Relaxed structures from a DFT study of the aqueous cleavage of the Ga-N bond of [Ga(OH)3-NH2]⁻ (a cluster model of GaN in an alkali) by OH⁻; 3 further explicit waters, hydrolysis

They can include metastable forms and fragments. Learned potentials proposed many of the starting structures.

The reactants' complex (1 Ga, 12 H, 1 N and 7 O atoms, charge -2, singlet), relaxed in B3LYP-D4 in a continuum of water:
21
pbc="F F F"
O 0.576 -1.416 -1.249
Ga -0.696 -1.314 0.176
O -0.546 -2.513 1.647
O -1.865 0.195 0.303
N 0.748 -0.104 1.192
O -1.07 2.803 0.473
O -2.023 -2.471 -0.709
O 2.155 0.699 -1.968
O 1.476 2.448 -0.116
H 0.21 -1.95 -1.968
H -1.143 -3.26 1.501
H -2.72 -0.016 -0.096
H 0.411 0.146 2.124
H 0.995 0.782 0.71
H -0.084 2.716 0.278
H -2.319 -2.067 -1.537
H 1.585 -0.076 -1.737
H 1.943 1.383 -1.257
H 1.616 -0.626 1.328
H 2.154 2.768 0.496
H -1.403 1.873 0.411

The products' complex (1 Ga, 12 H, 1 N and 7 O atoms, charge -2, singlet), relaxed in B3LYP-D4 in a continuum of water:
21
pbc="F F F"
O 0.701 1.536 0.588
Ga -0.925 1.453 -0.318
O -0.768 0.908 -2.083
O -2.006 0.268 0.681
N 0.891 -0.656 2.344
O -0.838 -2.197 0.035
O -1.707 3.146 -0.453
O 2.529 0.21 -1.047
O 0.666 -1.414 -1.991
H 0.762 0.813 1.268
H -0.264 0.051 -2.122
H -2.912 0.27 0.34
H 0.359 -0.636 3.216
H 1.833 -0.976 2.581
H -0.27 -1.947 -0.762
H -1.799 3.556 0.419
H 1.936 0.755 -0.475
H 1.891 -0.446 -1.463
H 0.466 -1.376 1.752
H 0.751 -1.96 -2.786
H -1.297 -1.36 0.277
